Relaxed structures: amorphous Bi52La48 oxide

A learned potential made each cell by melting and quenching, and DFT then relaxed it at 0 K.

A cell of the glass, with its volume free (Bi21La19O60), relaxed in r2SCAN+rVV10:
100
Lattice="12.2013 0 0 0 12.2013 0 0 0 12.2013" pbc="T T T"
La 9.697 5.538 0.002
O 7.664 6.839 0.121
O 6.008 1.388 0.219
La 1.806 4.341 0.301
La 0.537 8.05 0.314
La 1.045 12.052 0.261
Bi 3.908 9.867 0.38
O 1.438 2.092 1.075
O 11.815 4.43 1.137
La 3.989 1.714 1.155
O 11.985 9.99 1.369
La 7.049 11.918 1.509
La 10.655 2.376 1.582
O 1.608 6.306 1.77
O 10.719 6.946 1.758
O 9.113 4.211 1.93
La 6.624 8.133 1.861
Bi 10.195 11.221 1.985
O 2.452 9.044 2.095
O 5.201 10.308 2.126
O 8.918 0.895 2.247
O 11.885 0.373 2.312
O 8.26 9.578 2.43
O 3.303 3.62 2.487
O 2.574 11.985 2.469
Bi 4.937 4.985 2.807
Bi 12.028 5.687 2.911
O 5.445 0.713 3.029
O 6.413 3.485 3.13
La 1.416 1.844 3.442
O 7.309 6.319 3.408
Bi 2.659 7.542 3.525
O 4.884 7.651 3.464
La 0.841 10.364 3.48
O 0.247 7.925 3.748
La 10.032 8.226 3.665
Bi 8.265 4.482 3.814
Bi 4.177 11.412 3.763
O 11.624 3.022 4.013
O 10.61 10.547 3.976
O 3.335 1.348 4.794
O 4.843 4.872 4.915
O 0.761 0.063 5.02
La 5.497 2.288 5.109
O 10.108 6.182 5.059
Bi 7.475 10.435 5.116
O 2.231 9.182 5.161
O 8.309 8.365 5.397
La 5.983 7.11 5.531
O 6.106 0.056 6.02
Bi 11.263 3.2 6.082
Bi 0.926 7.916 6.322
O 11.301 8.925 6.343
O 5.99 9.378 6.275
Bi 3.086 4.807 6.442
La 11.049 11.361 6.411
O 10.229 1.465 6.457
Bi 2.059 0.652 6.589
O 7.202 2.816 6.59
O 8.755 11.047 6.575
O 1.035 2.56 6.783
Bi 9.368 7.113 6.779
O 7.579 5.92 6.881
O 4.136 6.597 7.001
O 4.365 3.41 7.365
Bi 4.965 10.927 7.372
La 8.034 0.871 7.585
O 0.725 11.471 7.748
La 6.56 4.292 8.253
O 1.753 8.454 8.254
O 2.426 5.137 8.536
O 6.58 11.237 8.673
O 3.75 0.453 8.905
O 9.977 0.105 8.961
Bi 3.403 7.087 9.104
La 2.735 2.625 9.382
La 2.135 10.703 9.355
O 7.028 2.092 9.491
O 4.419 9.571 9.487
Bi 0.341 5.747 9.557
O 5.667 6.305 9.565
Bi 11.415 1.885 9.935
O 1.149 0.94 10.248
Bi 6.261 8.868 10.281
La 5.521 0.2 10.424
O 0.642 3.771 10.354
O 7.686 4.626 10.555
Bi 9.671 11.214 10.679
O 1.83 6.422 10.891
O 11.272 6.731 11.03
O 8.11 0.163 11.382
Bi 7.869 2.515 11.436
O 10.109 3.016 11.394
O 3.608 3.122 11.363
O 1.488 9.881 11.352
Bi 6.036 5.686 11.55
O 11.001 0.392 11.62
O 6.117 10.393 11.788
O 5.181 7.836 11.878
O 3.54 11.965 11.912

A cell of the glass, with its volume free (Bi21La19O60), relaxed in r2SCAN+rVV10:
100
Lattice="12.1395 0 0 0 12.1395 0 0 0 12.1395" pbc="T T T"
O 9.765 8.927 0.389
O 8.648 6.103 0.46
O 1.49 9.87 0.537
O 7.8 10.912 0.649
O 5.086 11.963 0.669
O 9.627 3.22 0.807
O 11.157 11.319 1
O 0.18 1.891 1.226
O 11.797 5.058 1.172
Bi 1.557 5.885 1.421
La 7.728 8.407 1.451
O 5.163 8.972 1.596
La 3.353 10.717 1.619
La 11.749 9.001 1.808
Bi 10.328 1.701 2.155
Bi 6.192 4.562 2.152
La 6.746 0.162 2.273
O 5.742 2.439 2.475
La 9.789 5.302 2.46
O 2.169 4.337 2.716
O 7.043 6.695 2.96
O 1.09 7.25 2.982
O 9.983 7.745 2.979
O 2.655 0.268 3.067
La 1.492 2.201 3.332
O 7.807 4.105 3.427
O 7.095 10.037 3.479
O 10.61 3.273 3.56
Bi 5.353 8.691 3.751
O 3.431 9.721 3.794
O 0.484 10.151 3.844
O 5.054 4.83 3.912
O 8.376 0.703 4.108
O 5.507 0.227 4.331
O 11.78 0.887 4.471
Bi 10.953 11.103 4.625
Bi 5.501 2.372 4.675
O 3.414 2.397 4.921
Bi 3.122 5.245 4.904
Bi 9.445 7.886 5.048
La 1.562 8.409 5.016
La 8.748 2.716 5.171
La 6.836 5.828 5.215
La 3.431 11.659 5.183
O 9.417 5.751 5.28
O 3.886 7.308 5.481
La 7.352 11.22 5.636
O 1.107 3.197 5.691
Bi 11.809 4.782 5.78
O 11.341 8.354 5.805
O 5.365 10.006 5.96
O 1.397 6.252 6.406
O 4.282 4.56 6.585
O 10.446 3.078 6.652
O 7.405 4.191 6.748
O 11.398 11.316 6.69
La 12.115 1.395 6.787
O 4.9 1.441 6.878
O 8.743 9.726 6.945
O 2.553 9.757 6.874
O 2.143 0.569 7.04
O 6.49 7.199 7.085
O 7.851 0.919 7.194
Bi 3.162 2.671 7.193
Bi 4.446 8.518 7.189
O 11.825 4.799 7.984
La 11.125 9.324 8.005
La 9.29 4.82 8.12
O 9.455 7.229 8.248
La 5.593 5.251 8.497
Bi 7.828 8.537 8.477
Bi 6.194 1.411 8.614
Bi 1.376 5.909 8.558
Bi 9.385 0.938 8.941
La 2.76 11.348 8.881
O 5.069 11.765 9.041
O 0.164 7.546 9.166
O 4.408 3.28 9.32
O 8.707 2.811 9.469
O 4.406 6.923 9.493
O 7.506 5.509 9.698
O 9.59 9.381 9.795
O 0.69 10.419 9.933
O 7.836 0.037 10.008
O 2.361 1.147 10.123
O 10.103 4.87 10.517
O 11.213 1.121 10.687
O 1.629 4.09 10.657
La 10.183 7.231 10.904
Bi 1.522 8.661 10.882
O 3.923 9.645 10.907
Bi 3.249 2.808 11.014
La 6.027 10.875 11.071
O 6.693 8.505 11.269
Bi 8.201 4.296 11.356
La 11.651 3.439 11.496
Bi 4.757 7.724 11.452
Bi 9.565 10.856 11.57
Bi 0.527 0.075 11.878
O 0.044 7.6 12.048

A cell of the glass, with its volume free (Bi21La19O60), relaxed in r2SCAN+rVV10:
100
Lattice="12.0788 0 0 0 12.0788 0 0 0 12.0788" pbc="T T T"
O 9.485 3.156 0.016
O 5.875 6.58 0.142
La 11.22 4.88 0.296
O 8.478 0.059 0.529
O 1.579 9.241 0.511
O 9.145 6.462 0.639
Bi 3.869 5.975 0.818
Bi 11.68 10.221 0.798
La 2.064 2.552 0.917
O 11.966 7.145 1.189
O 9.626 9.298 1.153
O 4.637 2.067 1.436
O 11.519 1.382 1.485
La 7.45 5.234 1.546
O 2.665 12.053 1.464
O 1.092 4.49 1.705
Bi 4.772 12.07 1.657
Bi 8.064 10.465 1.959
O 7.27 2.946 2.327
La 9.421 2.087 2.379
O 5.214 5.019 2.434
O 10.277 4.559 2.453
Bi 1.233 7.838 2.637
La 10.053 7.263 2.705
O 11.929 9.381 3.122
Bi 0.955 0.143 3.234
Bi 5.439 3.108 3.333
O 9.121 11.855 3.278
O 1.588 2.204 3.54
O 7.962 6.265 3.594
O 8.777 9.014 3.713
La 0.163 4.297 3.767
O 5.286 0.452 3.968
O 0.007 6.634 4.001
Bi 7.034 8.092 4.626
O 2.566 11.938 4.629
O 10.062 2.863 4.727
Bi 4.446 10.693 4.726
La 10.301 10.398 4.882
O 11.785 0.136 5.064
Bi 7.384 0.45 5.149
O 6.859 3.448 5.135
O 2.239 4.481 5.139
O 6.659 10.486 5.293
Bi 2.753 2.448 5.397
Bi 8.715 4.395 5.404
Bi 3.712 6.181 5.625
O 2.134 9.115 6.161
O 5.263 7.803 6.375
O 8.193 8.152 6.373
O 9.042 11.716 6.462
Bi 0.522 7.759 6.562
O 1.203 2.055 6.711
O 4.013 11.07 6.73
La 1.416 11.432 6.669
O 11.615 9.729 6.76
La 10.594 1.623 6.858
O 4.792 4.951 6.922
O 6.318 0.74 6.996
O 8.602 3.331 7.317
O 2.524 6.661 7.326
La 6.131 3.066 7.522
La 7.662 9.984 7.689
Bi 6.641 6.473 7.917
La 3.648 8.827 7.936
O 11.847 0.301 8.253
Bi 4.744 0.068 8.462
Bi 11.517 5.195 8.477
O 12.04 7.533 8.667
O 4.033 2.861 8.846
O 10.961 2.985 8.833
O 2.561 11.892 8.772
O 5.54 10.172 8.912
O 4.929 7.062 9.003
La 11.439 10.273 9.119
La 1.382 2.075 9.225
La 3.49 5.183 9.221
O 1.251 4.654 9.348
O 6.641 4.659 9.267
O 9.164 10.173 9.442
O 7.334 7.877 9.482
O 1.94 9.318 9.677
La 8.729 3.574 9.803
O 7.075 1.888 9.911
O 10.271 5.585 10.139
Bi 5.589 8.271 10.826
Bi 7.404 11.595 10.831
Bi 1.134 7.728 10.868
La 5.037 2.375 11.006
O 3.253 6.966 11.016
O 2.84 1.476 11.054
La 9.138 8.1 11.068
O 11.3 9.038 11.122
O 0.327 11.712 11.112
La 2.573 11.186 11.152
O 0.33 2.819 11.367
Bi 10.903 1.355 11.503
O 5.248 11.995 11.516
O 3.727 4.228 11.755
O 7.246 9.554 11.78

A cell of the glass, with its volume free (Bi20La20O60), relaxed in r2SCAN+rVV10:
100
Lattice="12.3675 0 0 0 12.3675 0 0 0 12.3675" pbc="T T T"
O 2.038 1.389 0.096
O 8.965 1.359 0.163
O 4.453 6.314 0.394
O 11.568 0.067 0.493
O 10.008 4.247 0.744
La 2.191 4.932 0.693
Bi 6.555 6.156 0.742
O 11.903 8.984 0.788
O 7.841 11.268 0.77
O 5.234 0.246 1.068
O 5.366 9.76 1.312
O 12.282 5.843 1.455
O 3.505 3.016 1.588
O 1.308 11.233 1.61
O 0.16 2.885 1.762
La 7.653 0.906 2.242
O 3.107 8.694 2.154
O 6.225 4.874 2.325
Bi 11.694 10.811 2.386
La 1.526 1.212 2.461
La 1.005 7.742 2.458
O 2.662 5.815 2.734
Bi 4.524 10.833 2.933
La 11.246 4.298 3.04
Bi 4.305 7.234 3.323
Bi 4.301 3.494 3.481
O 6.216 2.383 3.583
O 9.277 2.64 3.553
O 9.517 5.94 3.619
O 9.16 11.967 3.556
O 6.316 11.822 3.72
O 12.23 9.258 3.878
La 7.808 4.449 3.976
O 0.04 12.281 3.953
O 3.051 1.807 4.055
O 0.011 6.113 4.35
O 5.081 9.323 4.338
Bi 7.895 10.514 4.54
O 2.707 7.756 4.752
La 10.465 0.982 4.952
O 12.128 2.895 4.951
La 10.41 7.199 5.239
O 2.699 4.452 5.437
O 5.304 6.527 5.436
Bi 6.505 1.577 5.704
Bi 1.636 6.21 5.695
La 0.841 10.522 5.672
O 9.33 9.085 5.947
O 6.941 3.755 6.035
La 2.173 2.108 6.22
O 8.044 11.657 6.295
O 4.646 2.234 6.418
La 4.8 8.507 6.474
O 11.224 11.533 6.478
O 9.656 5.357 6.605
Bi 11.54 3.986 6.698
La 4.681 4.779 6.808
O 10.015 2.505 6.874
O 1.917 12.247 6.906
O 12.064 8.768 7.066
O 2.607 9.451 7.256
Bi 10.359 9.961 7.539
O 0.257 2.519 7.939
La 8.279 3.888 7.933
O 3.65 6.83 7.911
O 7.257 1.733 8.053
O 6.414 9.209 8.083
O 5.003 12.037 8.116
O 3.064 3.347 8.165
Bi 1.877 7.921 8.478
La 7.222 11.609 8.502
Bi 10.942 1.209 8.723
La 2.959 11.394 8.723
O 5.967 4.358 8.803
La 4.983 1.974 8.866
Bi 7.351 8.187 9.63
O 10.031 2.885 9.735
O 9.072 0.278 9.917
La 1.62 2.879 9.89
O 3.143 0.982 9.996
O 2.248 9.269 10.213
Bi 4.846 5.451 10.385
O 8.046 10.007 10.379
O 12.351 1.139 10.454
O 6.347 0.621 10.651
Bi 8.029 2.023 10.743
O 11.744 10.469 10.675
O 5.72 7.971 10.877
O 3.473 3.91 11.122
Bi 0.162 8.528 11.214
O 0.217 4.316 11.374
O 6.527 4.784 11.523
La 9.668 11.281 11.698
Bi 0.961 11.894 11.756
Bi 11.114 5.669 12.115
Bi 6.072 11.121 12.082
Bi 4.133 1.832 12.221
La 11.188 2.345 12.278
O 1.762 7.301 12.276
La 3.75 8.505 12.252

A cell of the glass, with its volume free (Bi21La19O60), relaxed in r2SCAN+rVV10:
100
Lattice="12.3637 0 0 0 12.3637 0 0 0 12.3637" pbc="T T T"
O 3.068 11.123 0.02
Bi 7.727 6.925 0.052
O 5.804 7.809 0.185
O 5.288 0.278 0.685
O 7.446 2.433 0.67
O 9.422 0.212 0.831
O 10.923 9.025 0.763
O 2.04 1.121 0.918
Bi 5.812 3.774 0.928
O 7.591 10.318 0.874
La 11.85 0.954 1.084
O 0.744 7.345 1.409
O 7.252 5.185 1.502
O 0.406 3.379 1.566
O 10.589 5.75 1.633
Bi 2.877 7.169 1.572
La 9.254 3.913 1.762
O 0.104 11.177 2.04
La 7.259 0.129 2.091
Bi 2.164 2.719 2.416
O 5.151 9.893 2.366
La 2.415 11.531 2.373
Bi 12.149 9.137 2.532
Bi 7.096 9.018 2.621
O 2.472 5.426 2.67
O 5.312 3.272 2.861
O 1.99 9.27 2.931
La 12.331 5.339 3.026
O 8.287 1.998 3.249
O 1.019 1.134 3.408
O 7.894 10.71 3.66
O 10.668 3.566 3.751
Bi 10.127 1.627 4.409
La 3.922 9.208 4.384
O 3.24 11.662 4.507
O 1.271 3.69 4.632
La 3.702 4.578 4.593
O 6.199 8.508 4.671
La 6.668 2.779 4.895
O 6.149 0.308 4.976
O 11.452 6.378 5.1
O 3.818 2.259 5.179
O 5.854 4.922 5.218
O 3.498 7.03 5.337
Bi 1.295 1.738 5.438
O 8.986 2.658 5.848
La 6.988 10.441 5.806
Bi 9.768 7.58 5.934
Bi 4.322 0.322 5.99
O 11.633 1.943 6.112
La 11.012 4.361 6.25
O 8.782 5.854 6.384
La 6.036 6.8 6.402
O 4.659 10.138 6.361
O 3.211 4.804 7.01
Bi 2.376 6.695 7.119
O 7.694 8.443 7.153
O 6.518 2.523 7.333
Bi 8.807 2.135 8.035
O 0.385 4.348 8.01
O 10.44 7.537 7.984
O 6.515 11.306 7.982
O 3.999 7.553 8.132
O 9.851 3.975 8.231
Bi 2.157 3.322 8.373
O 6.249 5.534 8.379
Bi 11.932 9.037 8.449
La 4.144 9.931 8.628
Bi 5.814 3.603 8.982
La 8.6 5.916 9.094
Bi 7.986 9.499 9.136
O 10.767 10.526 9.343
O 1.678 10.71 9.419
La 12.255 0.13 9.56
Bi 6.456 0.255 9.553
O 10.395 1.521 9.65
O 7.779 3.235 9.704
O 3.047 4.622 9.813
O 6.006 8.936 9.763
O 1.066 2.322 10.129
La 11.376 3.728 10.131
O 0.157 8.194 10.233
O 4.678 11.707 10.199
La 4.753 6.813 10.404
O 8.812 8.217 10.73
O 7.633 11.344 10.714
O 9.961 5.454 10.819
O 3.486 8.819 10.819
O 6.868 5.793 10.908
Bi 1.615 9.688 11.288
O 0.443 5.188 11.354
Bi 8.828 1.571 11.525
O 11.83 11.989 11.625
Bi 2.167 4.187 11.73
Bi 3.66 0.686 11.785
La 9.726 10.509 11.929
La 11.318 6.906 11.995
La 5.464 10.091 12.128
O 3.253 6.008 12.186
O 10.39 2.731 12.336

A cell of the glass, with its volume free (Bi21La19O60), relaxed in r2SCAN+rVV10:
100
Lattice="12.4862 0 0 0 12.4862 0 0 0 12.4862" pbc="T T T"
O 7.256 3.364 0.414
Bi 11.74 7.353 0.363
O 10.825 3.844 0.459
O 2.562 4.405 0.519
La 6.483 8.178 0.451
O 5.106 6.127 0.551
O 9.649 7.32 0.6
Bi 3.039 6.409 0.735
La 0.637 3.013 0.755
Bi 4.468 2.265 0.866
Bi 10.196 0.996 0.979
La 8.954 4.985 1.37
O 10.349 11.428 1.454
O 5.702 0.67 1.584
O 7.953 9.643 1.573
O 12.093 1.219 1.868
O 2.697 1.813 1.887
O 7.431 6.795 2.147
O 5.024 8.893 2.084
O 5.001 3.435 2.528
O 11.517 8.355 2.453
La 6.093 10.946 2.63
O 1.773 10.278 2.687
O 9.357 1.659 2.785
O 3.152 6.432 2.842
La 12.096 10.608 2.889
O 0.338 3.972 3.004
La 5.63 5.687 3.026
La 9.146 8.238 3.049
La 7.03 2.129 3.159
O 7.68 4.329 3.263
Bi 12.346 6.104 3.26
O 10.245 5.772 3.377
Bi 2.691 3.546 3.534
La 3.22 8.911 3.559
Bi 2.686 0.012 3.998
La 11.568 2.129 4.128
O 6.954 0.039 4.207
O 4.308 10.948 4.186
O 1.552 2.031 4.478
O 10.397 9.742 4.543
O 7.524 9.795 4.454
Bi 9.048 11.508 4.593
O 11.702 12.336 4.617
O 4.218 1.39 4.724
La 8.599 5.132 5.181
O 6.281 5.901 5.27
O 0.034 6.307 5.338
O 8.793 7.481 5.613
O 9.744 2.98 5.698
O 3.243 4.195 5.682
O 0.645 9.953 5.723
O 6.791 2.388 5.773
O 3.169 8.174 5.853
Bi 5.688 0.513 5.952
Bi 6.896 8.343 5.957
La 11.264 8.274 6.174
O 2.07 12.382 6.188
O 12.345 2.228 6.534
Bi 12.443 11.851 6.516
La 2.119 6.138 6.562
O 8.974 12.008 6.629
La 2.265 2.272 6.781
La 5.53 4.437 7.046
Bi 11.453 4.032 7.101
Bi 2.302 9.489 7.227
Bi 8.509 2.402 7.372
O 7.951 4.464 7.398
O 4.634 1.911 7.509
O 11 10.04 7.742
O 0.989 7.917 7.774
O 7.666 9.304 7.841
O 0.957 4.448 8.016
O 10.521 7.059 8.119
O 3.645 5.483 8.229
O 6.19 6.546 8.198
Bi 9.192 10.819 8.46
O 10.322 3.156 8.65
O 4.095 8.828 8.79
La 8.363 6.971 9.131
O 2.725 2.598 9.334
O 6.337 12.337 9.417
La 5.985 9.987 9.507
Bi 4.696 1.604 9.551
O 6.136 3.147 9.596
Bi 4.63 6.912 9.556
Bi 11.62 8.296 9.554
Bi 1.928 4.412 9.921
O 9.516 8.955 10.017
O 6.544 7.979 10.521
La 10.688 4.289 10.68
O 11.492 6.459 10.753
O 0.348 3.418 10.934
O 8.402 5.249 10.94
O 8.963 11.943 11.147
Bi 6.466 4.484 11.335
Bi 7.031 0.1 11.479
O 6.38 10.588 11.779
O 11.74 9.212 11.966
La 9.529 9.966 12.265
